Relaxed structures from a DFT study of interstitial H in amorphous In-Ga-Zn oxide (In:Ga:Zn = 2:2:1)

They can include metastable forms and reference structures, such as a clean host or a free molecule. Learned potentials proposed many of the starting structures, and made any amorphous part.

A periodic cell (Ga28HIn28O98Zn14, charge -1), relaxed in r2SCAN:
169
Lattice="12.9777 0 0 0 12.9777 0 0 0 12.9777" pbc="T T T"
O 5.216 5.7 0.089
O 7.832 7.79 0.118
Ga 9.262 10.723 0.108
Ga 6.199 11.089 0.235
Zn 4.897 3.69 0.386
Zn 2.174 2.368 0.47
In 3.32 6.559 0.464
O 6.014 12.888 0.481
O 9.48 3.727 0.717
In 10.959 5.14 0.688
Ga 9.625 7.823 0.743
In 12.668 10.056 0.656
O 1.841 9.904 0.896
O 3.233 0.87 1.047
O 4.686 10.247 1.059
O 12.724 12.25 1.121
O 9.099 0.779 1.177
O 10.28 9.536 1.17
O 7.754 10.77 1.201
In 6.537 6.735 1.451
Ga 0.515 6.768 1.629
O 12.527 8.284 1.859
O 12.517 5.272 2.044
O 9.893 6.495 1.984
O 1.764 3.245 2.127
O 4.664 7.475 2.055
In 7.299 0.164 2.189
O 4.684 3.523 2.31
O 2.195 6.41 2.272
In 9.607 2.474 2.42
O 7.172 5.005 2.406
O 11.686 2.558 2.625
Ga 4.734 9.232 2.632
Zn 3.829 0.223 2.679
Ga 2.019 10.289 2.723
Ga 0.141 3.729 2.826
O 7.551 2.141 2.997
Zn 8.037 9.767 2.987
Ga 12.575 12.266 2.987
Ga 6.346 3.545 3.088
O 7.524 7.698 3.058
O 0.241 10.498 3.072
Ga 3.149 3.315 3.33
O 5.589 0.051 3.413
In 11.368 9.347 3.433
O 10.96 11.581 3.514
O 2.829 11.737 3.503
In 8.74 5.885 3.572
O 3.125 9.081 3.58
O 8.094 11.819 3.74
O 6.031 9.762 3.757
In 3.258 6.768 3.954
O 9.374 3.943 4.141
O 0.218 0.51 4.154
O 3.396 1.682 4.206
O 9.481 9.233 4.203
O 9.876 1.201 4.428
O 0.435 3.475 4.62
O 3.046 4.606 4.634
Ga 9.662 12.332 4.582
In 11.82 1.962 4.744
H 12.194 5.729 4.765
Zn 6.492 11.435 4.816
O 6.099 3.369 4.936
Zn 1.766 1.118 5.128
O 5.017 6.701 5.074
In 6.724 7.977 5.08
O 12.196 8.341 5.114
In 5.276 1.221 5.174
In 8.3 2.496 5.275
In 3.397 11.095 5.422
O 8.138 6.426 5.485
O 2.291 7.289 5.72
O 7.242 0.854 5.9
Zn 5.239 4.894 5.893
Ga 0.889 8.411 5.947
Ga 12.317 4.729 5.968
Zn 9.209 9.901 6.014
O 5.157 12.129 6.017
O 7.25 9.784 6.116
O 1.482 10.126 6.221
Ga 2.275 4.033 6.327
O 9.75 11.738 6.329
O 2.283 12.653 6.391
O 11.601 3.07 6.493
Ga 11.398 7.537 6.642
O 4.126 9.595 6.699
O 1.716 2.288 6.787
Zn 3.951 7.515 6.788
O 12.029 0.077 6.94
O 10.883 5.811 6.928
In 8.866 5.19 6.965
O 0.856 4.974 7.093
O 8.727 3.18 7.216
O 3.837 4.44 7.225
O 10.078 8.66 7.237
In 0.562 11.755 7.236
O 4.854 1.594 7.318
O 5.837 7.691 7.423
O 0.051 7.803 7.518
O 6.475 4.878 7.602
In 6.599 0.371 7.818
In 6 9.794 7.814
Ga 10.371 12.667 7.919
In 2.984 0.943 8.015
In 12.589 1.982 7.984
In 2.743 9.776 8.289
O 8.574 0.055 8.545
In 5.246 3.354 8.474
In 1.153 6.386 8.624
Ga 6.472 6.441 8.561
O 8.355 6.457 8.613
O 2.893 7.616 8.648
Ga 9.151 8.177 8.692
O 10.801 1.284 8.909
O 0.942 10.561 8.946
O 1.079 0.56 8.975
O 6.308 11.605 8.954
O 3.39 11.988 8.987
In 8.972 2.28 9.136
O 7.784 9.32 9.148
O 6.775 2.023 9.323
O 10.495 11.272 9.311
O 4.523 9.646 9.476
O 3.173 2.471 9.661
O 12.92 3.08 9.752
In 8.347 11.355 9.901
O 10.127 3.913 10.027
O 4.938 4.619 10.123
O 10.043 7.538 10.134
Zn 4.124 7.871 10.218
Ga 4.811 11.404 10.222
O 1.935 5.22 10.299
Zn 9.41 5.667 10.292
O 12.811 6.762 10.316
O 6.044 7.17 10.281
In 1.704 11.971 10.317
Zn 1.397 2.024 10.38
Ga 3.292 4.034 10.656
O 4.936 0.183 10.935
Ga 11.516 3.079 10.929
Ga 11.381 11.101 10.886
Ga 11.552 7.818 11.105
In 7.271 8.666 11.233
O 12.918 12.015 11.346
In 6.678 1.153 11.409
O 8.693 2.089 11.389
Zn 6.124 5.465 11.361
O 7.996 5.168 11.54
Ga 0.557 5.523 11.496
O 8.955 9.895 11.474
O 6.03 10.369 11.55
O 3.242 11.262 11.644
O 8.118 12.571 11.594
O 12.035 9.511 11.652
O 11.271 1.532 12.055
O 12.237 4.362 12.131
O 3.597 8.152 12.073
O 1.179 1.353 12.152
Ga 9.569 0.655 12.353
Ga 8.189 3.578 12.405
O 10.526 11.907 12.405
O 3.165 3.82 12.485
Zn 4.069 0.109 12.609
Ga 12.655 0.391 12.604
O 10.854 6.968 12.594
O 6.479 2.875 12.667
Ga 3.331 9.82 12.773
O 1.223 6.524 12.883

A periodic cell (Ga28HIn28O98Zn14, charge -1), relaxed in HSE06:
169
Lattice="12.9777 0 0 0 12.9777 0 0 0 12.9777" pbc="T T T"
O 5.193 5.701 0.088
O 7.832 7.775 0.106
Ga 9.272 10.699 0.102
Ga 6.212 11.083 0.238
Zn 4.893 3.685 0.385
Zn 2.177 2.328 0.481
In 3.34 6.617 0.489
O 6.027 12.871 0.506
O 9.482 3.739 0.699
In 10.964 5.141 0.683
Ga 9.621 7.809 0.743
In 12.674 10.05 0.657
O 1.837 9.932 0.909
O 3.223 0.826 1.065
O 4.686 10.256 1.06
O 12.697 12.228 1.117
O 9.086 0.796 1.169
O 10.283 9.516 1.158
O 7.767 10.745 1.185
In 6.544 6.732 1.44
Ga 0.529 6.777 1.633
O 12.552 8.302 1.872
O 12.525 5.284 2.025
O 9.883 6.476 1.976
O 4.695 7.491 2.029
O 1.762 3.237 2.132
In 7.296 0.186 2.191
O 4.683 3.511 2.313
O 2.212 6.442 2.281
In 9.596 2.488 2.399
O 7.155 5.011 2.401
O 11.668 2.587 2.607
Ga 4.736 9.235 2.626
Zn 3.827 0.215 2.707
Ga 2.022 10.281 2.743
Ga 0.139 3.739 2.807
O 7.553 2.153 2.982
O 7.527 7.689 3.05
Zn 8.05 9.77 2.978
Ga 12.573 12.268 2.987
Ga 6.343 3.547 3.086
O 0.252 10.512 3.1
Ga 3.148 3.315 3.334
O 5.601 0.079 3.428
O 3.128 9.051 3.55
In 11.391 9.36 3.454
O 10.966 11.584 3.516
O 2.86 11.704 3.538
In 8.727 5.874 3.556
O 6.042 9.76 3.74
O 8.094 11.839 3.723
In 3.241 6.767 3.98
O 0.203 0.539 4.134
O 9.356 3.938 4.115
O 3.397 1.688 4.22
O 9.501 9.243 4.186
O 9.879 1.208 4.427
O 0.403 3.499 4.6
O 3.027 4.607 4.633
Ga 9.662 12.339 4.57
In 11.808 1.996 4.71
H 12.238 5.776 4.809
Zn 6.472 11.448 4.772
O 6.103 3.377 4.928
Zn 1.754 1.12 5.133
O 5.013 6.718 5.069
In 6.727 7.972 5.051
O 12.204 8.361 5.133
In 5.278 1.239 5.186
In 8.309 2.505 5.271
O 8.117 6.405 5.462
In 3.396 11.125 5.468
O 2.293 7.315 5.729
O 7.234 0.893 5.911
Zn 5.27 4.913 5.896
Ga 12.351 4.724 5.979
Ga 0.887 8.424 5.977
Zn 9.203 9.889 6.005
O 5.168 12.143 6.008
O 7.241 9.745 6.112
Ga 2.298 4.032 6.344
O 1.489 10.13 6.259
O 9.735 11.734 6.31
O 2.272 12.662 6.409
O 11.638 3.055 6.486
Ga 11.401 7.529 6.642
O 4.125 9.623 6.722
O 1.727 2.292 6.777
Zn 3.944 7.541 6.797
O 10.874 5.807 6.91
O 12.029 0.025 6.975
In 8.864 5.214 6.959
O 0.886 4.983 7.107
O 8.737 3.21 7.197
O 3.87 4.423 7.212
O 10.075 8.647 7.233
O 4.855 1.586 7.333
In 0.578 11.751 7.277
O 5.811 7.692 7.448
O 0.046 7.784 7.527
O 6.483 4.89 7.618
In 6.598 0.36 7.809
In 6.008 9.784 7.814
Ga 10.351 12.637 7.911
In 2.976 0.957 8.022
In 12.559 1.944 7.986
In 2.753 9.778 8.312
O 8.557 0.023 8.534
In 5.269 3.354 8.459
In 1.157 6.39 8.643
Ga 6.478 6.455 8.569
O 8.357 6.472 8.607
O 2.88 7.628 8.666
Ga 9.162 8.186 8.701
O 10.76 1.27 8.868
O 6.3 11.596 8.939
O 1.074 0.543 8.969
O 0.965 10.555 8.968
O 3.384 12.006 9.002
In 8.972 2.288 9.108
O 7.785 9.316 9.156
O 6.793 2.022 9.298
O 10.48 11.262 9.32
O 4.524 9.658 9.481
O 3.142 2.451 9.652
O 12.886 3.036 9.744
In 8.337 11.355 9.904
O 10.117 3.903 10.028
O 4.938 4.581 10.119
O 10.075 7.524 10.116
Zn 4.125 7.891 10.232
Ga 4.812 11.417 10.216
O 1.929 5.191 10.301
Zn 9.4 5.663 10.283
O 12.847 6.78 10.345
O 6.042 7.169 10.291
In 1.703 11.971 10.325
Zn 1.372 2.009 10.385
Ga 3.292 4.002 10.648
Ga 11.504 3.079 10.935
Ga 11.373 11.097 10.889
O 4.962 0.178 10.954
Ga 11.56 7.815 11.112
In 7.257 8.673 11.238
O 12.908 12.012 11.333
In 6.687 1.171 11.377
O 8.692 2.089 11.374
Zn 6.107 5.454 11.36
O 7.983 5.16 11.522
Ga 0.576 5.524 11.511
O 8.937 9.893 11.467
O 6.026 10.364 11.558
O 3.236 11.277 11.646
O 8.105 12.584 11.575
O 12.025 9.512 11.666
O 11.258 1.522 12.049
O 12.233 4.373 12.119
O 3.577 8.181 12.083
O 1.154 1.338 12.16
Ga 9.553 0.653 12.348
Ga 8.192 3.576 12.386
O 10.505 11.905 12.393
O 3.18 3.729 12.458
Zn 4.099 0.092 12.634
Ga 12.635 0.375 12.598
O 6.481 2.876 12.642
O 10.855 6.964 12.595
Ga 3.324 9.849 12.783
O 1.256 6.506 12.901

A periodic cell (Ga28HIn28O98Zn14, charge -1), relaxed in r2SCAN:
169
Lattice="12.9777 0 0 0 12.9777 0 0 0 12.9777" pbc="T T T"
O 5.236 5.7 0.101
O 7.809 7.778 0.097
Ga 9.231 10.771 0.069
Ga 6.191 11.1 0.232
Zn 4.915 3.677 0.385
O 9.539 3.66 0.365
In 3.317 6.527 0.449
Zn 2.139 2.425 0.524
O 6.009 12.903 0.479
In 12.648 10.071 0.622
Ga 9.596 7.911 0.723
In 10.821 5.199 0.768
O 1.828 9.906 0.882
O 3.282 0.965 1.043
O 9.103 0.782 1.131
O 10.298 9.609 1.131
O 4.673 10.251 1.051
O 12.74 12.249 1.105
O 7.744 10.769 1.19
In 6.531 6.754 1.467
Ga 0.51 6.788 1.599
O 12.542 8.317 1.841
O 12.489 5.307 1.997
O 9.837 6.643 2.023
O 4.638 7.481 2.058
In 7.32 0.237 2.186
In 9.719 2.51 2.2
O 1.713 3.236 2.229
O 4.721 3.566 2.322
O 2.183 6.387 2.255
O 7.205 5.068 2.477
Zn 3.861 0.231 2.649
O 11.846 2.275 2.556
Ga 4.715 9.244 2.628
Ga 0.023 3.727 2.748
H 10.131 4.218 2.716
Ga 2 10.303 2.703
O 7.687 2.234 3.008
O 7.457 7.8 3.041
Zn 8.025 9.806 2.976
Ga 12.579 12.323 2.969
Ga 6.4 3.577 3.117
O 0.237 10.541 3.091
Ga 3.183 3.315 3.332
O 5.622 0.135 3.389
In 11.386 9.375 3.397
O 10.963 11.64 3.484
O 2.843 11.752 3.464
O 3.097 9.095 3.579
In 8.729 6.019 3.65
O 8.097 11.853 3.714
O 5.95 9.827 3.799
In 3.266 6.75 3.922
O 3.398 1.663 4.164
O 9.508 9.279 4.159
O 0.229 0.467 4.258
O 9.882 1.238 4.46
O 12.887 3.873 4.587
O 2.967 4.579 4.643
Ga 9.666 12.353 4.567
In 11.825 1.938 4.75
O 9.039 4.287 4.829
O 6.027 3.33 4.932
Zn 6.532 11.495 4.85
O 12.245 8.215 5.001
Zn 1.844 1.014 5.117
O 5.017 6.675 5.051
In 6.651 8.065 5.077
In 5.252 1.234 5.178
In 8.296 2.431 5.334
In 3.42 11.044 5.365
O 8.219 6.775 5.548
O 2.31 7.226 5.705
O 7.214 0.793 5.901
Zn 5.258 4.889 5.89
Ga 0.913 8.35 5.891
Zn 9.19 9.862 5.982
O 5.112 12.146 5.984
O 7.233 9.871 6.119
O 1.483 10.068 6.132
Ga 12.289 4.524 6.23
O 9.741 11.703 6.294
Ga 2.337 4.04 6.377
O 2.286 12.582 6.41
O 11.632 2.853 6.634
O 10.965 5.766 6.573
Ga 11.414 7.54 6.555
O 1.774 2.289 6.668
O 4.127 9.569 6.68
In 8.787 5.138 6.759
Zn 3.95 7.465 6.793
O 12.005 12.939 7.02
O 0.875 4.966 7.125
In 0.539 11.646 7.13
O 10.135 8.658 7.204
O 4.828 1.608 7.315
O 8.703 3.125 7.308
O 3.867 4.501 7.258
O 5.835 7.691 7.398
O 0.049 7.773 7.466
O 6.488 4.872 7.562
In 6.556 0.353 7.831
In 5.997 9.784 7.818
Ga 10.319 12.553 7.924
In 2.97 0.933 8.001
In 12.506 1.785 8.164
In 2.76 9.773 8.264
In 5.26 3.355 8.495
Ga 6.54 6.446 8.507
O 8.426 6.424 8.487
O 8.525 12.949 8.526
O 2.887 7.609 8.637
Ga 9.169 8.162 8.638
In 1.144 6.413 8.657
O 0.938 10.53 8.889
O 1.119 0.583 9.013
O 10.741 1.1 9.025
O 6.273 11.582 8.967
O 3.381 11.963 8.976
In 8.97 2.218 9.137
O 7.79 9.286 9.119
O 6.717 1.972 9.331
O 10.458 11.163 9.294
O 4.514 9.623 9.47
O 3.159 2.488 9.666
O 12.875 3.03 9.822
In 8.317 11.312 9.906
O 10.123 3.866 10.058
O 4.896 4.639 10.116
O 10.037 7.51 10.092
Zn 9.413 5.631 10.177
O 6.06 7.172 10.218
Zn 4.13 7.847 10.202
Ga 4.787 11.375 10.23
O 1.894 5.218 10.313
O 12.777 6.765 10.313
In 1.687 11.926 10.28
Zn 1.411 2.037 10.431
Ga 3.266 4.047 10.672
O 4.892 0.151 10.94
Ga 11.381 11.099 10.853
Ga 11.499 3.126 11.043
Ga 11.511 7.822 11.104
In 7.26 8.646 11.219
O 8.637 1.989 11.296
O 7.929 5.153 11.342
Zn 6.071 5.503 11.343
O 12.907 12.046 11.307
In 6.642 1.089 11.423
Ga 0.522 5.543 11.519
O 8.951 9.856 11.474
O 12.047 9.515 11.614
O 6.018 10.356 11.55
O 3.21 11.236 11.636
O 8.1 12.491 11.637
O 11.258 1.538 12.092
O 3.623 8.129 12.065
O 1.168 1.393 12.207
Ga 8.159 3.569 12.189
O 12.214 4.419 12.201
Ga 9.568 0.641 12.302
O 10.532 11.915 12.36
O 3.151 3.877 12.522
Zn 4.015 0.113 12.602
Ga 12.651 0.403 12.604
O 6.47 2.871 12.601
O 10.817 7.009 12.609
Ga 3.324 9.795 12.766
O 1.228 6.577 12.861

A periodic cell (Ga28HIn28O98Zn14, charge -1), relaxed in HSE06:
169
Lattice="12.9777 0 0 0 12.9777 0 0 0 12.9777" pbc="T T T"
O 5.205 5.706 0.09
O 7.806 7.763 0.081
Ga 9.241 10.741 0.064
Ga 6.206 11.107 0.231
O 9.549 3.679 0.337
Zn 4.91 3.679 0.375
Zn 2.144 2.371 0.535
In 3.339 6.605 0.478
O 6.025 12.9 0.504
In 12.651 10.059 0.626
Ga 9.592 7.893 0.718
In 10.835 5.201 0.757
O 1.824 9.932 0.897
O 9.088 0.804 1.122
O 3.238 0.882 1.068
O 10.299 9.584 1.117
O 4.674 10.273 1.051
O 12.705 12.22 1.108
O 7.755 10.747 1.172
In 6.537 6.75 1.451
Ga 0.524 6.792 1.604
O 12.562 8.328 1.856
O 12.499 5.313 1.98
O 9.826 6.618 2.008
O 4.67 7.503 2.029
In 7.322 0.26 2.195
In 9.709 2.532 2.164
O 1.716 3.232 2.231
O 4.725 3.538 2.315
O 2.2 6.425 2.265
O 11.827 2.307 2.545
O 7.185 5.072 2.469
Ga 4.72 9.255 2.619
Zn 3.867 0.219 2.684
Ga 0.029 3.736 2.74
H 10.113 4.223 2.7
Ga 2.006 10.295 2.727
O 7.698 2.246 3.001
O 7.463 7.788 3.027
Zn 8.04 9.804 2.963
Ga 12.582 12.315 2.977
Ga 6.399 3.573 3.112
O 0.252 10.547 3.127
Ga 3.188 3.315 3.33
O 5.638 0.159 3.408
In 11.413 9.382 3.425
O 3.105 9.062 3.548
O 10.975 11.637 3.502
O 2.873 11.716 3.507
In 8.714 6.009 3.631
O 8.101 11.872 3.701
O 5.973 9.822 3.773
In 3.252 6.765 3.945
O 9.527 9.284 4.142
O 0.227 0.507 4.225
O 3.407 1.67 4.174
O 9.889 1.238 4.489
O 12.867 3.892 4.572
O 2.965 4.59 4.631
Ga 9.667 12.355 4.566
In 11.816 1.964 4.717
O 9.029 4.297 4.822
Zn 6.513 11.497 4.813
O 6.023 3.344 4.921
O 5.013 6.702 5.041
In 6.657 8.065 5.048
O 12.258 8.231 5.028
Zn 1.836 1.03 5.123
In 5.258 1.257 5.189
In 8.316 2.444 5.338
In 3.413 11.086 5.424
O 8.203 6.764 5.522
O 2.311 7.256 5.715
O 7.208 0.845 5.918
Zn 5.279 4.914 5.88
Ga 0.914 8.37 5.929
Zn 9.184 9.846 5.97
O 5.127 12.165 5.983
O 7.221 9.845 6.11
Ga 12.315 4.516 6.238
O 1.486 10.082 6.184
O 9.721 11.691 6.283
Ga 2.362 4.051 6.375
O 2.272 12.602 6.429
O 11.689 2.832 6.621
O 10.984 5.757 6.568
Ga 11.423 7.531 6.568
O 1.816 2.305 6.654
In 8.802 5.157 6.743
O 4.122 9.599 6.704
Zn 3.947 7.493 6.801
O 0.899 4.978 7.123
O 11.992 12.888 7.054
O 3.895 4.503 7.242
O 10.129 8.639 7.197
In 0.559 11.658 7.196
O 4.829 1.607 7.329
O 8.732 3.157 7.303
O 5.82 7.699 7.412
O 0.05 7.759 7.485
O 6.501 4.889 7.562
In 6.551 0.344 7.824
In 6.002 9.781 7.816
Ga 10.291 12.52 7.918
In 2.958 0.962 8.011
In 12.456 1.745 8.178
In 2.766 9.773 8.291
In 5.294 3.364 8.464
O 8.432 6.439 8.476
Ga 6.553 6.464 8.502
O 8.501 12.91 8.513
Ga 9.18 8.172 8.649
In 1.154 6.409 8.671
O 2.877 7.619 8.653
O 0.96 10.522 8.924
O 1.091 0.558 8.99
O 10.687 1.086 8.998
O 6.259 11.576 8.954
O 3.369 11.988 8.992
In 8.96 2.23 9.123
O 7.788 9.28 9.125
O 6.734 1.973 9.306
O 10.44 11.152 9.306
O 4.513 9.638 9.475
O 3.108 2.453 9.658
O 12.832 2.987 9.817
In 8.302 11.311 9.91
O 10.109 3.86 10.069
O 4.896 4.583 10.108
O 10.078 7.497 10.067
Zn 9.402 5.631 10.168
O 6.054 7.169 10.22
Zn 4.13 7.869 10.214
Ga 4.782 11.393 10.223
O 1.896 5.184 10.311
O 12.821 6.778 10.34
In 1.683 11.935 10.293
Zn 1.37 2.014 10.435
Ga 3.266 3.998 10.659
Ga 11.37 11.09 10.857
O 4.915 0.15 10.963
Ga 11.483 3.124 11.056
Ga 11.527 7.814 11.107
In 7.239 8.654 11.223
O 8.635 1.99 11.282
O 7.913 5.15 11.323
Zn 6.05 5.487 11.33
O 12.893 12.038 11.299
In 6.647 1.109 11.402
Ga 0.549 5.537 11.531
O 8.927 9.854 11.464
O 12.037 9.512 11.63
O 6.012 10.356 11.557
O 3.202 11.256 11.636
O 8.081 12.506 11.616
O 11.242 1.524 12.09
O 3.602 8.169 12.072
O 1.138 1.366 12.212
Ga 8.165 3.573 12.167
O 12.221 4.423 12.189
Ga 9.548 0.636 12.296
O 10.508 11.909 12.35
O 3.165 3.76 12.486
Zn 4.04 0.093 12.628
Ga 12.626 0.379 12.605
O 6.477 2.879 12.581
O 10.818 7.003 12.604
Ga 3.317 9.832 12.777
O 1.262 6.554 12.879

A periodic cell (Ga28HIn28O98Zn14, charge -1), relaxed in r2SCAN:
169
Lattice="12.9777 0 0 0 12.9777 0 0 0 12.9777" pbc="T T T"
O 5.37 5.693 0.181
O 7.732 7.945 0.158
Ga 6.11 11.096 0.308
Zn 4.944 3.685 0.425
O 5.943 12.924 0.419
Zn 2.158 2.519 0.536
In 3.418 6.464 0.473
In 10.823 5.324 0.576
O 9.478 3.77 0.677
Ga 9.56 8.025 0.652
In 12.477 10.09 0.738
O 1.704 9.967 0.849
O 3.312 1.044 1.031
O 10.188 9.768 1.002
O 12.71 12.358 1.04
O 9.055 0.866 1.121
O 4.615 10.23 1.109
O 7.772 11.003 1.15
Ga 0.58 6.726 1.528
In 6.674 6.776 1.556
O 9.647 6.613 1.837
O 12.515 8.191 1.796
O 12.427 5.316 1.907
In 7.265 0.221 2.126
O 4.751 7.428 2.138
O 2.223 6.245 2.225
O 1.646 3.207 2.277
In 9.59 2.532 2.397
O 4.685 3.642 2.361
Zn 3.797 0.152 2.607
O 11.688 2.489 2.581
O 7.256 5.185 2.692
Ga 4.55 9.181 2.672
Ga 1.827 10.287 2.695
Zn 9.376 10.662 2.666
Ga 12.964 3.824 2.798
O 7.506 2.211 2.948
Ga 12.434 12.364 2.884
O 0.016 10.556 2.951
Ga 6.368 3.679 3.141
Ga 3.151 3.265 3.347
O 7.591 7.871 3.303
O 10.693 12.052 3.264
O 5.575 12.934 3.335
H 8.362 8.483 3.375
O 2.831 8.916 3.399
O 2.797 11.658 3.46
O 8.108 11.875 3.735
In 9.096 5.982 3.783
In 11.835 8.585 3.797
In 3.192 6.654 3.968
O 9.849 9.332 3.99
O 3.432 1.598 4.137
O 9.438 3.929 4.129
O 0.17 0.486 4.171
O 5.397 9.728 4.159
O 9.834 1.331 4.535
O 12.851 3.931 4.639
O 10.936 6.805 4.637
In 11.802 1.988 4.706
O 2.914 4.509 4.666
Zn 6.552 11.255 4.726
Ga 9.578 12.512 4.692
Zn 1.836 0.904 5.039
O 6.093 3.342 4.965
In 5.323 1.132 5.1
O 4.951 6.585 5.101
In 6.585 7.906 5.22
In 8.254 2.562 5.269
In 3.591 10.918 5.289
O 8.021 6.33 5.566
Ga 0.805 8.303 5.633
O 7.283 0.843 5.85
O 2.266 7.174 5.75
Zn 9.275 9.796 5.814
Zn 5.273 4.839 5.971
O 5.263 12.073 5.998
O 7.311 9.716 6.072
O 1.57 9.922 6.181
Ga 12.219 4.429 6.343
O 9.784 11.641 6.283
O 2.334 12.471 6.316
Ga 2.314 3.967 6.398
Ga 11.146 7.165 6.437
O 1.788 2.191 6.613
O 11.665 2.709 6.643
O 4.172 9.518 6.724
Zn 3.897 7.445 6.81
In 0.57 11.504 7.016
In 8.674 5.103 7.072
O 10.833 5.451 7.06
O 12.82 7.61 7.128
O 9.972 8.448 7.059
O 12.068 12.828 7.076
O 8.729 3.092 7.237
O 0.846 4.864 7.169
O 4.854 1.554 7.272
O 3.853 4.42 7.278
O 5.804 7.613 7.448
In 6.576 0.3 7.744
O 6.463 4.796 7.689
In 6.016 9.754 7.8
In 3.01 0.825 7.885
Ga 10.362 12.511 7.922
In 12.577 1.683 8.161
In 2.764 9.764 8.245
In 1.068 6.474 8.506
O 8.551 12.939 8.459
In 5.191 3.261 8.568
Ga 6.384 6.375 8.649
O 2.832 7.617 8.649
Ga 9.118 8.149 8.617
O 8.283 6.433 8.678
O 0.933 10.525 8.879
O 6.29 11.565 8.95
O 3.406 11.912 8.939
O 1.255 0.637 9.026
O 10.759 1.077 9.022
In 8.974 2.179 9.124
O 7.752 9.279 9.091
O 6.761 1.925 9.318
O 10.469 11.134 9.275
O 4.527 9.602 9.494
O 3.291 2.582 9.703
O 12.919 3.017 9.753
In 8.322 11.306 9.827
O 10.095 3.868 9.989
O 10.144 7.509 9.963
O 4.983 4.719 10.129
O 1.897 5.244 10.22
Zn 9.449 5.664 10.244
Ga 4.796 11.371 10.229
In 1.705 11.919 10.245
O 12.878 6.946 10.258
O 5.982 7.184 10.327
Zn 4.034 7.872 10.259
Zn 1.52 2.114 10.381
Ga 3.314 4.172 10.679
Ga 11.431 11.202 10.821
O 4.886 0.176 10.891
Ga 11.53 3.162 10.923
Ga 11.548 7.961 11.017
In 7.147 8.698 11.221
O 12.902 12.238 11.181
In 6.656 1.082 11.425
O 8.657 2.05 11.354
Zn 6.179 5.494 11.422
Ga 0.559 5.648 11.417
O 8.896 9.837 11.379
O 8.061 5.198 11.55
O 12.055 9.629 11.622
O 5.984 10.414 11.594
O 3.199 11.256 11.645
O 8.159 12.502 11.589
O 12.144 4.574 12.015
O 11.29 1.662 12.089
O 3.621 8.144 12.143
O 1.2 1.542 12.182
Ga 9.629 0.735 12.329
O 10.539 11.999 12.296
Ga 8.196 3.566 12.357
O 3.195 4.023 12.549
O 10.796 7.171 12.52
Zn 3.991 0.168 12.557
Ga 12.702 0.515 12.556
O 6.478 2.874 12.619
O 1.306 6.544 12.82
Ga 3.232 9.818 12.804
Ga 9.075 10.958 12.802
